Relaxed structures from a DFT study of H at the coincidence interface of Ru(0001) with N-terminated wurtzite AlN(000-1)

They can include metastable forms and reference structures, such as a clean host or a free molecule. Learned potentials proposed many of the starting structures, and made any amorphous part.

A periodic cell (HRu96), relaxed in r2SCAN:
97
Lattice="10.8164 0 0 -5.4082 9.3673 0 0 0 12.787" pbc="T T T"
H 5.406 9.366 0.001
Ru -0.003 1.593 1.09
Ru 2.709 1.565 1.073
Ru 5.405 1.56 1.067
Ru 8.101 1.565 1.073
Ru -1.353 3.901 1.067
Ru 1.347 3.901 1.067
Ru 4.052 3.903 1.067
Ru 6.758 3.903 1.067
Ru -2.707 6.246 1.068
Ru -0.003 6.244 1.067
Ru 2.701 6.246 1.068
Ru 5.405 6.235 1.073
Ru -4.03 8.569 1.09
Ru -1.356 8.585 1.068
Ru 1.351 8.585 1.067
Ru 4.024 8.569 1.09
Ru 1.353 0.783 3.204
Ru 4.054 0.781 3.2
Ru 6.756 0.781 3.2
Ru 9.457 0.783 3.204
Ru -0.003 3.125 3.205
Ru 2.702 3.123 3.2
Ru 5.405 3.122 3.199
Ru 8.108 3.123 3.2
Ru -1.356 5.464 3.198
Ru 1.349 5.464 3.198
Ru 4.053 5.463 3.2
Ru 6.757 5.463 3.2
Ru -2.704 7.804 3.205
Ru -0.003 7.806 3.198
Ru 2.698 7.804 3.205
Ru 5.405 7.801 3.204
Ru -0.003 1.56 5.331
Ru 2.702 1.561 5.33
Ru 5.405 1.56 5.331
Ru 8.109 1.561 5.33
Ru -1.356 3.903 5.33
Ru 1.35 3.903 5.33
Ru 4.053 3.902 5.331
Ru 6.757 3.902 5.331
Ru -2.706 6.243 5.33
Ru -0.003 6.244 5.329
Ru 2.7 6.243 5.33
Ru 5.405 6.243 5.331
Ru -4.059 8.585 5.331
Ru -1.354 8.586 5.33
Ru 1.348 8.586 5.33
Ru 4.053 8.586 5.331
Ru 1.349 0.781 7.459
Ru 4.054 0.78 7.46
Ru 6.756 0.78 7.461
Ru 9.461 0.781 7.459
Ru -0.003 3.123 7.46
Ru 2.702 3.123 7.46
Ru 5.405 3.122 7.462
Ru 8.108 3.123 7.461
Ru -1.355 5.464 7.46
Ru 1.349 5.464 7.459
Ru 4.053 5.463 7.461
Ru 6.757 5.463 7.461
Ru -2.707 7.805 7.46
Ru -0.003 7.806 7.46
Ru 2.7 7.805 7.46
Ru 5.405 7.805 7.459
Ru -0.003 1.565 9.586
Ru 2.704 1.562 9.585
Ru 5.405 1.56 9.593
Ru 8.106 1.562 9.586
Ru -1.355 3.903 9.59
Ru 1.349 3.903 9.59
Ru 4.053 3.902 9.593
Ru 6.758 3.902 9.593
Ru -2.706 6.243 9.591
Ru -0.003 6.244 9.591
Ru 2.7 6.243 9.59
Ru 5.405 6.241 9.585
Ru -4.055 8.583 9.586
Ru -1.354 8.585 9.59
Ru 1.348 8.585 9.59
Ru 4.049 8.583 9.587
Ru 1.378 0.797 11.7
Ru 4.051 0.781 11.723
Ru 6.759 0.781 11.723
Ru 9.432 0.797 11.7
Ru -0.004 3.131 11.718
Ru 2.701 3.12 11.723
Ru 5.404 3.122 11.723
Ru 8.109 3.12 11.723
Ru -1.356 5.463 11.724
Ru 1.35 5.463 11.723
Ru 4.054 5.465 11.723
Ru 6.755 5.465 11.723
Ru -2.699 7.801 11.718
Ru -0.003 7.807 11.724
Ru 2.692 7.801 11.718
Ru 5.405 7.772 11.7

A periodic cell (HRu96), relaxed in r2SCAN:
97
Lattice="10.8164 0 0 -5.4082 9.3673 0 0 0 12.787" pbc="T T T"
H 1.353 0.783 0.579
Ru -0.081 1.607 1.098
Ru 2.786 1.608 1.098
Ru 5.412 1.557 1.065
Ru 8.109 1.557 1.065
Ru -1.349 3.908 1.065
Ru 1.353 3.902 1.067
Ru 4.054 3.908 1.065
Ru 6.761 3.903 1.064
Ru -2.698 6.245 1.065
Ru 0 6.244 1.065
Ru 2.706 6.244 1.065
Ru 5.403 6.245 1.065
Ru -4.056 8.494 1.098
Ru -1.352 8.587 1.066
Ru 1.353 8.588 1.065
Ru 4.058 8.587 1.067
Ru 1.352 0.782 3.195
Ru 4.066 0.778 3.21
Ru 6.76 0.781 3.198
Ru 9.454 0.779 3.21
Ru -0.003 3.133 3.21
Ru 2.707 3.133 3.21
Ru 5.409 3.124 3.199
Ru 8.111 3.124 3.199
Ru -1.352 5.465 3.198
Ru 1.352 5.465 3.198
Ru 4.056 5.465 3.198
Ru 6.76 5.464 3.199
Ru -2.697 7.8 3.21
Ru 0 7.807 3.197
Ru 2.704 7.807 3.198
Ru 5.401 7.799 3.21
Ru 0 1.561 5.327
Ru 2.704 1.561 5.327
Ru 5.411 1.562 5.33
Ru 8.11 1.562 5.33
Ru -1.354 3.904 5.33
Ru 1.353 3.904 5.328
Ru 4.058 3.904 5.33
Ru 6.761 3.903 5.329
Ru -2.704 6.243 5.33
Ru 0.001 6.245 5.328
Ru 2.703 6.245 5.328
Ru 5.408 6.242 5.33
Ru -4.056 8.587 5.326
Ru -1.35 8.585 5.328
Ru 1.352 8.585 5.328
Ru 4.055 8.585 5.328
Ru 1.352 0.781 7.452
Ru 4.058 0.781 7.457
Ru 6.76 0.78 7.459
Ru 9.462 0.781 7.458
Ru -0.001 3.125 7.458
Ru 2.705 3.125 7.458
Ru 5.409 3.124 7.46
Ru 8.111 3.124 7.46
Ru -1.351 5.465 7.458
Ru 1.352 5.465 7.458
Ru 4.055 5.465 7.459
Ru 6.76 5.464 7.46
Ru -2.703 7.805 7.458
Ru 0.001 7.806 7.458
Ru 2.703 7.806 7.458
Ru 5.407 7.805 7.457
Ru -0.009 1.567 9.578
Ru 2.714 1.566 9.578
Ru 5.41 1.561 9.588
Ru 8.111 1.561 9.588
Ru -1.352 3.904 9.588
Ru 1.353 3.905 9.587
Ru 4.057 3.904 9.588
Ru 6.761 3.903 9.592
Ru -2.703 6.244 9.588
Ru 0.001 6.245 9.591
Ru 2.704 6.245 9.591
Ru 5.408 6.244 9.588
Ru -4.056 8.576 9.578
Ru -1.349 8.585 9.587
Ru 1.353 8.585 9.591
Ru 4.055 8.585 9.587
Ru 1.352 0.782 11.63
Ru 4.062 0.782 11.712
Ru 6.76 0.781 11.719
Ru 9.458 0.782 11.712
Ru -0.003 3.128 11.712
Ru 2.708 3.128 11.712
Ru 5.407 3.122 11.72
Ru 8.114 3.123 11.72
Ru -1.352 5.465 11.719
Ru 1.352 5.464 11.722
Ru 4.057 5.465 11.72
Ru 6.76 5.466 11.719
Ru -2.701 7.801 11.712
Ru 0 7.807 11.722
Ru 2.705 7.807 11.722
Ru 5.406 7.801 11.712

A periodic cell (HRu95), relaxed in r2SCAN:
96
Lattice="10.8164 0 0 -5.4082 9.3673 0 0 0 12.787" pbc="T T T"
Ru 2.733 1.493 1.139
Ru 5.433 1.491 1.13
Ru 8.132 1.493 1.139
Ru -1.33 3.837 1.139
Ru 1.379 3.837 1.139
Ru 4.083 3.835 1.13
Ru 6.783 3.835 1.131
Ru -2.679 6.176 1.13
Ru 0.025 6.179 1.13
Ru 2.728 6.176 1.13
Ru 5.433 6.174 1.131
Ru -4.031 8.514 1.139
Ru -1.324 8.515 1.13
Ru 1.373 8.515 1.13
Ru 4.08 8.514 1.139
Ru 1.346 0.728 3.249
Ru 9.519 0.73 3.248
Ru 0.025 3.018 3.247
Ru 4.087 0.709 3.263
Ru 6.779 0.71 3.263
Ru 2.725 3.052 3.251
Ru 5.433 3.054 3.266
Ru 8.14 3.051 3.251
Ru -1.329 5.402 3.262
Ru 1.378 5.402 3.262
Ru 4.081 5.395 3.266
Ru 6.784 5.395 3.266
Ru -2.675 7.733 3.262
Ru 0.024 7.737 3.266
Ru 2.724 7.733 3.262
Ru 5.433 7.741 3.251
Ru 0.025 1.492 5.391
Ru 2.723 1.488 5.382
Ru 5.434 1.494 5.394
Ru 8.143 1.488 5.383
Ru -1.32 3.831 5.382
Ru 1.369 3.831 5.383
Ru 4.078 3.832 5.391
Ru 6.788 3.832 5.391
Ru -2.681 6.175 5.394
Ru 0.025 6.174 5.392
Ru 2.731 6.175 5.394
Ru 5.433 6.179 5.392
Ru -4.03 8.525 5.383
Ru -1.329 8.518 5.392
Ru 1.378 8.518 5.392
Ru 4.08 8.525 5.382
Ru 1.374 0.714 7.526
Ru 4.08 0.713 7.523
Ru 6.786 0.713 7.522
Ru 9.493 0.714 7.526
Ru 0.025 3.05 7.526
Ru 2.725 3.051 7.522
Ru 5.433 3.054 7.525
Ru 8.14 3.051 7.521
Ru -1.328 5.393 7.522
Ru 1.378 5.394 7.523
Ru 4.081 5.396 7.525
Ru 6.786 5.396 7.525
Ru -2.681 7.738 7.523
Ru 0.024 7.737 7.523
Ru 2.731 7.738 7.523
Ru 5.433 7.74 7.522
Ru 0.025 1.492 9.669
Ru 2.729 1.491 9.655
Ru 5.433 1.492 9.654
Ru 8.137 1.491 9.656
Ru -1.326 3.834 9.656
Ru 1.376 3.834 9.657
Ru 4.077 3.832 9.658
Ru 6.789 3.832 9.659
Ru -2.679 6.176 9.654
Ru 0.025 6.173 9.654
Ru 2.729 6.176 9.654
Ru 5.433 6.18 9.658
Ru -4.03 8.518 9.656
Ru -1.329 8.519 9.654
Ru 1.379 8.518 9.654
Ru 4.08 8.518 9.657
Ru 1.384 0.708 11.794
Ru 4.08 0.712 11.786
Ru 6.785 0.712 11.786
Ru 9.482 0.708 11.796
Ru 0.024 3.061 11.796
Ru 2.725 3.051 11.798
Ru 5.433 3.053 11.783
Ru 8.14 3.052 11.798
Ru -1.327 5.395 11.787
Ru 1.377 5.394 11.787
Ru 4.08 5.396 11.782
Ru 6.785 5.396 11.783
Ru -2.68 7.738 11.786
Ru 0.024 7.737 11.78
Ru 2.73 7.738 11.787
Ru 5.433 7.741 11.798
H 0.025 1.489 12.761

A periodic cell (Al36HN36Ru84), relaxed in r2SCAN with the first 30 atoms held:
157
Lattice="8.1129 4.684 0 -8.1129 4.684 0 0 0 25.2926" pbc="T T T"
N 0.906 1.561 21.113
N -1.788 3.129 21.113
N 3.62 3.129 21.113
N -4.504 4.696 21.113
N 0.905 4.696 21.113
N 6.314 4.696 21.113
N -1.799 6.245 21.113
N 3.61 6.245 21.113
N 0.916 7.813 21.113
Al -2.707 1.585 21.735
Al 2.702 1.585 21.735
Al -5.381 3.128 21.735
Al 0.028 3.128 21.735
Al -2.707 4.673 21.735
Al 2.701 4.673 21.735
Al -0.002 6.269 21.735
Al -2.676 7.812 21.735
Al -0.003 9.357 21.735
Ru 0.454 0.797 24.233
Ru -3.598 3.129 24.205
Ru -0.901 3.12 24.233
Ru 1.81 3.129 24.205
Ru 4.508 3.12 24.233
Ru -4.94 5.469 24.233
Ru -2.25 5.481 24.233
Ru 0.469 5.469 24.233
Ru 3.159 5.481 24.233
Ru 5.878 5.469 24.233
Ru -0.894 7.813 24.205
Ru 1.803 7.804 24.233
Ru -0.893 1.567 1.02
Ru 1.833 1.572 1.016
Ru -4.958 3.889 1.016
Ru -2.26 3.928 1.017
Ru 0.451 3.888 1.017
Ru 3.149 3.927 1.017
Ru 5.86 3.889 1.017
Ru -3.597 6.252 1.02
Ru -0.871 6.256 1.016
Ru 1.812 6.251 1.019
Ru 4.537 6.256 1.016
Ru 0.444 8.611 1.016
Ru 0.466 0.794 3.134
Ru -3.598 3.13 3.135
Ru -0.901 3.131 3.132
Ru 1.812 3.13 3.135
Ru 4.508 3.131 3.132
Ru -4.947 5.464 3.134
Ru -2.239 5.478 3.133
Ru 0.462 5.464 3.132
Ru 3.17 5.478 3.133
Ru 5.87 5.465 3.132
Ru -0.892 7.814 3.135
Ru 1.803 7.815 3.134
Ru -0.892 1.567 5.271
Ru 1.81 1.567 5.279
Ru -4.951 3.912 5.279
Ru -2.246 3.91 5.277
Ru 0.459 3.91 5.276
Ru 3.163 3.91 5.277
Ru 5.868 3.911 5.277
Ru -3.598 6.252 5.271
Ru -0.893 6.253 5.277
Ru 1.812 6.253 5.271
Ru 4.515 6.252 5.277
Ru 0.461 8.594 5.279
Ru 0.452 0.783 7.423
Ru -3.601 3.13 7.424
Ru -0.885 3.126 7.417
Ru 1.812 3.127 7.424
Ru 4.526 3.128 7.42
Ru -4.949 5.482 7.422
Ru -2.251 5.469 7.418
Ru 0.461 5.48 7.417
Ru 3.157 5.466 7.421
Ru 5.867 5.481 7.42
Ru -0.891 7.816 7.425
Ru 1.821 7.81 7.422
Ru -0.901 1.575 9.546
Ru -2.221 3.893 9.537
Ru 0.464 3.941 9.536
Ru 3.189 3.887 9.542
Ru 5.876 3.945 9.541
Ru -0.919 6.242 9.537
Ru 1.812 6.243 9.547
Ru 4.484 6.244 9.543
Ru -3.587 6.258 9.547
Ru 1.781 1.56 9.553
Ru -4.941 3.944 9.552
Ru 0.484 8.572 9.553
Ru 0.308 0.686 11.627
Ru -3.577 3.133 11.556
Ru -0.747 3.131 11.603
Ru 1.803 3.149 11.556
Ru 4.677 3.131 11.61
Ru -2.315 5.347 11.603
Ru 3.085 5.335 11.609
Ru 0.386 5.598 11.604
Ru 5.788 5.611 11.611
Ru -4.963 5.656 11.629
Ru 1.98 7.735 11.627
Ru -0.902 7.8 11.556
H -6.303 4.69 12.189
N -0.003 0.034 13.709
N -2.69 1.554 13.685
N -0.009 3.125 13.681
N 5.4 3.125 13.685
N -2.694 4.702 13.679
N 2.715 4.701 13.682
N -5.373 6.242 13.711
N 0.015 6.238 13.681
N 2.689 7.789 13.711
Al 0.916 1.578 14.244
Al -1.8 3.127 14.235
Al 3.613 3.132 14.245
Al -4.496 4.675 14.244
Al 0.908 4.686 14.236
Al 6.31 4.687 14.245
Al 3.615 6.246 14.245
Al -1.796 6.252 14.235
Al 0.893 7.813 14.243
N 0.914 1.573 16.149
N -1.801 3.127 16.143
N -4.497 4.68 16.149
N 0.91 4.685 16.143
N -1.795 6.253 16.143
N 0.898 7.813 16.148
N 3.609 3.131 16.151
N 6.315 4.685 16.151
N 3.616 6.251 16.151
Al 0.006 0.009 16.725
Al -2.697 1.565 16.728
Al -5.406 3.125 16.724
Al 0.005 3.129 16.725
Al 5.414 3.127 16.728
Al -2.696 4.689 16.726
Al 2.711 4.69 16.729
Al -5.398 6.248 16.724
Al 0.006 6.248 16.725
N 0.006 0.006 18.627
N -2.698 1.568 18.629
N 2.712 1.567 18.627
N -5.402 3.127 18.627
N 0.007 3.128 18.627
N 5.417 3.127 18.629
N -2.697 4.688 18.627
N 2.71 4.688 18.629
N 0.006 6.251 18.627
Al 0.908 1.565 19.208
Al -1.793 3.128 19.21
Al 3.615 3.128 19.209
Al -4.502 4.691 19.208
Al 0.906 4.692 19.209
Al 6.316 4.692 19.209
Al -1.797 6.248 19.209
Al 3.611 6.248 19.209
Al 0.91 7.812 19.208

A periodic cell (Al36HN36Ru84), relaxed in r2SCAN with the first 30 atoms held:
157
Lattice="8.1129 4.684 0 -8.1129 4.684 0 0 0 25.2926" pbc="T T T"
N 0.906 1.561 21.113
N -1.788 3.129 21.113
N 3.62 3.129 21.113
N -4.504 4.696 21.113
N 0.905 4.696 21.113
N 6.314 4.696 21.113
N -1.799 6.245 21.113
N 3.61 6.245 21.113
N 0.916 7.813 21.113
Al -2.707 1.585 21.735
Al 2.702 1.585 21.735
Al -5.381 3.128 21.735
Al 0.028 3.128 21.735
Al -2.707 4.673 21.735
Al 2.701 4.673 21.735
Al -0.002 6.269 21.735
Al -2.676 7.812 21.735
Al -0.003 9.357 21.735
Ru 0.454 0.797 24.233
Ru -3.598 3.129 24.205
Ru -0.901 3.12 24.233
Ru 1.81 3.129 24.205
Ru 4.508 3.12 24.233
Ru -4.94 5.469 24.233
Ru -2.25 5.481 24.233
Ru 0.469 5.469 24.233
Ru 3.159 5.481 24.233
Ru 5.878 5.469 24.233
Ru -0.894 7.813 24.205
Ru 1.803 7.804 24.233
Ru -0.892 1.568 1.02
Ru 1.834 1.572 1.016
Ru -4.957 3.889 1.016
Ru -2.26 3.928 1.016
Ru 0.451 3.889 1.016
Ru 3.149 3.928 1.016
Ru 5.86 3.889 1.016
Ru -3.597 6.252 1.019
Ru -0.87 6.256 1.016
Ru 1.812 6.252 1.019
Ru 4.538 6.256 1.016
Ru 0.445 8.611 1.016
Ru 0.466 0.794 3.133
Ru -3.596 3.13 3.136
Ru -0.9 3.131 3.134
Ru 1.812 3.131 3.136
Ru 4.509 3.131 3.134
Ru -4.946 5.465 3.132
Ru -2.238 5.478 3.133
Ru 0.463 5.465 3.132
Ru 3.17 5.478 3.133
Ru 5.871 5.464 3.132
Ru -0.892 7.815 3.135
Ru 1.804 7.815 3.133
Ru -0.891 1.568 5.273
Ru 1.809 1.571 5.274
Ru -4.954 3.908 5.274
Ru -2.24 3.908 5.274
Ru 0.46 3.911 5.277
Ru 3.165 3.911 5.278
Ru 5.868 3.911 5.277
Ru 4.517 6.248 5.274
Ru -3.596 6.258 5.269
Ru -0.887 6.255 5.273
Ru 1.813 6.252 5.273
Ru 0.46 8.595 5.278
Ru 0.453 0.786 7.425
Ru -3.599 3.091 7.404
Ru -0.876 3.121 7.422
Ru 1.809 3.129 7.427
Ru 4.524 3.136 7.422
Ru -4.98 5.498 7.402
Ru -2.216 5.488 7.401
Ru 0.462 5.482 7.425
Ru 3.159 5.466 7.426
Ru 5.868 5.478 7.425
Ru -0.891 7.813 7.427
Ru 1.811 7.805 7.423
H -3.578 4.691 8.44
Ru 0.467 3.942 9.549
Ru 5.874 3.943 9.549
Ru -0.891 1.567 9.568
Ru 1.777 1.562 9.555
Ru -4.967 3.93 9.57
Ru -2.2 3.878 9.571
Ru 3.188 3.892 9.552
Ru -0.914 6.246 9.555
Ru 4.488 6.235 9.556
Ru -3.595 6.278 9.589
Ru 1.812 6.252 9.569
Ru 0.482 8.574 9.552
Ru 0.383 0.662 11.618
Ru -3.597 3.126 11.57
Ru -0.74 3.124 11.617
Ru 1.811 3.136 11.563
Ru 4.667 3.132 11.623
Ru -2.316 5.347 11.626
Ru 3.088 5.346 11.618
Ru -5.025 5.606 11.622
Ru 0.39 5.603 11.62
Ru 5.799 5.601 11.62
Ru -0.891 7.816 11.563
Ru 1.958 7.807 11.624
N 0.009 0.022 13.689
N -2.687 1.554 13.689
N -0.012 3.123 13.692
N 5.395 3.124 13.693
N -2.694 4.707 13.691
N 2.714 4.706 13.689
N -5.391 6.236 13.693
N 0.018 6.237 13.691
N 2.69 7.806 13.691
Al 0.91 1.571 14.242
Al -1.803 3.129 14.242
Al 3.604 3.128 14.243
Al -4.5 4.683 14.243
Al 0.908 4.683 14.242
Al 6.316 4.684 14.242
Al -1.794 6.255 14.244
Al 3.614 6.253 14.242
Al 0.899 7.813 14.244
N 0.911 1.57 16.148
N -1.803 3.128 16.148
N 3.606 3.129 16.149
N -4.499 4.683 16.148
N 0.909 4.684 16.148
N 6.318 4.684 16.148
N -1.793 6.255 16.149
N 3.615 6.255 16.148
N 0.901 7.813 16.149
Al 0.006 0.007 16.727
Al -2.697 1.565 16.727
Al -5.405 3.127 16.727
Al 0.004 3.127 16.726
Al 5.412 3.128 16.727
Al -2.698 4.691 16.727
Al 2.711 4.691 16.727
Al -5.402 6.248 16.727
Al 0.007 6.249 16.727
N 0.006 0.005 18.628
N -2.698 1.567 18.628
N 2.711 1.567 18.628
N -5.401 3.128 18.628
N 0.007 3.128 18.628
N 5.416 3.128 18.628
N -2.698 4.689 18.628
N 2.71 4.689 18.628
N 0.006 6.251 18.628
Al 0.907 1.564 19.209
Al -1.793 3.128 19.209
Al 3.615 3.128 19.209
Al -4.502 4.692 19.209
Al 0.907 4.692 19.209
Al 6.315 4.692 19.209
Al -1.798 6.248 19.209
Al 3.611 6.248 19.209
Al 0.911 7.812 19.209

A periodic cell (Al36HN36Ru84), relaxed in r2SCAN with the first 30 atoms held:
157
Lattice="8.1129 4.684 0 -8.1129 4.684 0 0 0 25.2926" pbc="T T T"
N 0.906 1.561 21.113
N -1.788 3.129 21.113
N 3.62 3.129 21.113
N -4.504 4.696 21.113
N 0.905 4.696 21.113
N 6.314 4.696 21.113
N -1.799 6.245 21.113
N 3.61 6.245 21.113
N 0.916 7.813 21.113
Al -2.707 1.585 21.735
Al 2.702 1.585 21.735
Al -5.381 3.128 21.735
Al 0.028 3.128 21.735
Al -2.707 4.673 21.735
Al 2.701 4.673 21.735
Al -0.002 6.269 21.735
Al -2.676 7.812 21.735
Al -0.003 9.357 21.735
Ru 0.454 0.797 24.233
Ru -3.598 3.129 24.205
Ru -0.901 3.12 24.233
Ru 1.81 3.129 24.205
Ru 4.508 3.12 24.233
Ru -4.94 5.469 24.233
Ru -2.25 5.481 24.233
Ru 0.469 5.469 24.233
Ru 3.159 5.481 24.233
Ru 5.878 5.469 24.233
Ru -0.894 7.813 24.205
Ru 1.803 7.804 24.233
Ru -0.893 1.567 1.02
Ru 1.833 1.572 1.015
Ru -4.958 3.888 1.017
Ru -2.26 3.927 1.016
Ru 0.451 3.889 1.017
Ru 3.149 3.927 1.017
Ru 5.86 3.889 1.016
Ru -3.597 6.251 1.016
Ru -0.871 6.256 1.016
Ru 1.812 6.251 1.02
Ru 4.538 6.255 1.016
Ru 0.445 8.611 1.016
Ru 0.466 0.793 3.133
Ru -3.597 3.129 3.135
Ru -0.901 3.13 3.132
Ru 1.812 3.129 3.135
Ru 4.508 3.129 3.133
Ru -4.945 5.464 3.133
Ru -2.24 5.478 3.133
Ru 0.462 5.464 3.132
Ru 3.17 5.477 3.133
Ru 5.871 5.464 3.132
Ru -0.893 7.813 3.135
Ru 1.804 7.814 3.132
Ru -0.892 1.567 5.27
Ru 1.812 1.567 5.277
Ru -4.95 3.91 5.277
Ru -2.245 3.91 5.277
Ru 0.459 3.909 5.274
Ru 3.165 3.908 5.278
Ru 5.867 3.909 5.277
Ru -3.597 6.251 5.271
Ru -0.894 6.25 5.278
Ru 1.812 6.251 5.271
Ru 4.516 6.251 5.275
Ru 0.459 8.593 5.275
Ru 0.453 0.782 7.42
Ru -3.597 3.127 7.419
Ru -0.885 3.124 7.419
Ru 1.811 3.128 7.419
Ru 4.526 3.123 7.424
Ru -4.948 5.48 7.424
Ru -2.253 5.465 7.425
Ru 0.46 5.48 7.418
Ru 3.157 5.465 7.419
Ru 5.87 5.479 7.419
Ru -0.892 7.812 7.418
Ru 1.821 7.809 7.418
Ru 1.778 1.559 9.537
Ru -4.945 3.938 9.537
Ru -2.22 3.883 9.537
Ru 0.465 3.941 9.534
Ru 3.187 3.891 9.538
Ru 5.879 3.943 9.535
Ru -0.919 6.24 9.538
Ru 4.487 6.24 9.536
Ru 0.484 8.573 9.536
Ru -0.892 1.567 9.559
Ru -3.596 6.251 9.568
Ru 1.813 6.251 9.555
Ru -3.607 3.121 11.547
Ru 1.808 3.142 11.548
Ru -0.881 7.811 11.548
Ru 0.376 0.652 11.609
Ru -0.731 3.124 11.609
Ru 4.669 3.207 11.625
Ru -2.252 5.299 11.626
Ru 3.087 5.348 11.606
Ru -5.093 5.563 11.626
Ru 0.392 5.601 11.607
Ru 5.793 5.612 11.61
Ru 1.959 7.806 11.605
H -3.595 6.252 12.195
N 0.006 0.021 13.682
N -2.684 1.558 13.683
N -0.007 3.119 13.684
N 5.391 3.141 13.714
N -2.675 4.702 13.713
N 2.712 4.704 13.682
N -5.402 6.223 13.713
N 0.018 6.241 13.683
N 2.697 7.805 13.683
Al 0.905 1.565 14.245
Al -1.794 3.126 14.245
Al 3.596 3.127 14.249
Al -4.493 4.675 14.25
Al 0.906 4.684 14.236
Al 6.317 4.691 14.246
Al -1.789 6.264 14.25
Al 3.617 6.251 14.236
Al 0.904 7.815 14.235
N 0.909 4.684 16.144
N 3.616 6.253 16.144
N 0.904 7.814 16.144
N 0.908 1.569 16.151
N -1.799 3.126 16.151
N 3.602 3.127 16.152
N -4.495 4.68 16.152
N 6.32 4.687 16.151
N -1.792 6.259 16.152
Al 0.007 0.006 16.729
Al -2.697 1.566 16.729
Al -5.403 3.125 16.726
Al 0.006 3.127 16.729
Al 5.412 3.131 16.726
Al -2.693 4.691 16.727
Al 2.71 4.691 16.727
Al -5.403 6.246 16.726
Al 0.01 6.25 16.726
N 0.007 0.004 18.63
N -2.698 1.568 18.63
N 2.711 1.566 18.628
N -5.401 3.127 18.628
N 0.009 3.128 18.629
N 5.416 3.129 18.628
N -2.697 4.689 18.628
N 2.71 4.689 18.628
N 0.008 6.252 18.628
Al 0.908 1.564 19.209
Al -1.793 3.128 19.209
Al 3.615 3.128 19.208
Al -4.501 4.691 19.208
Al 0.907 4.692 19.21
Al 6.315 4.692 19.209
Al -1.797 6.249 19.208
Al 3.611 6.248 19.21
Al 0.912 7.812 19.21
